Relaxed structures from a DFT study of a free-standing (101) film of 6 cation layers cut from rutile (P42/mnm) SnO2; with 1 × (O replaced by 2 Cl) on each face per 27 Å² cell

They can include metastable forms, forms that only their symmetry keeps from distorting, and reference structures, such as a clean host or a free molecule. Many lattices were held, and may come from another functional. Learned potentials proposed many of the starting structures, and made any amorphous part.

A film (4 Cl, 22 O and 12 Sn atoms), relaxed in r2SCAN+rVV10:
38
Lattice="4.7479 0 0 0 5.7259 0 0 0 31.8" pbc="T T F"
Cl 1.499 0.996 7.005
Cl 3.367 4.209 7.769
O 4.042 1.324 8.756
Sn 2.333 0.423 9.153
Sn 4.721 3.019 9.374
O 0.925 4.816 9.953
O 1.59 2.093 10.085
O 3.19 0.36 11.156
O 3.864 3.314 11.169
Sn 0.025 5.007 11.885
Sn 2.412 2.089 11.96
O 0.873 0.963 12.7
O 1.484 3.798 12.708
O 3.276 2.231 13.804
O 3.871 5.096 13.77
Sn 0.007 1.046 14.58
Sn 2.381 3.928 14.567
O 0.91 2.73 15.373
O 1.491 5.606 15.362
O 3.865 1.164 16.438
O 3.284 4.041 16.427
Sn 0.007 2.843 17.232
Sn 2.38 5.724 17.22
O 1.497 1.674 18.03
O 0.902 4.539 17.996
O 3.247 0.081 19.1
O 3.857 2.972 19.091
Sn 0.037 4.681 19.84
Sn 2.398 1.763 19.914
O 0.816 0.685 20.644
O 1.489 3.456 20.631
O 3.963 4.678 21.714
O 3.299 1.954 21.846
Sn 2.347 3.751 22.426
Sn 4.706 0.621 22.647
O 1.667 5.445 23.044
Cl 0.995 2.56 24.032
Cl 3.873 0.049 24.795
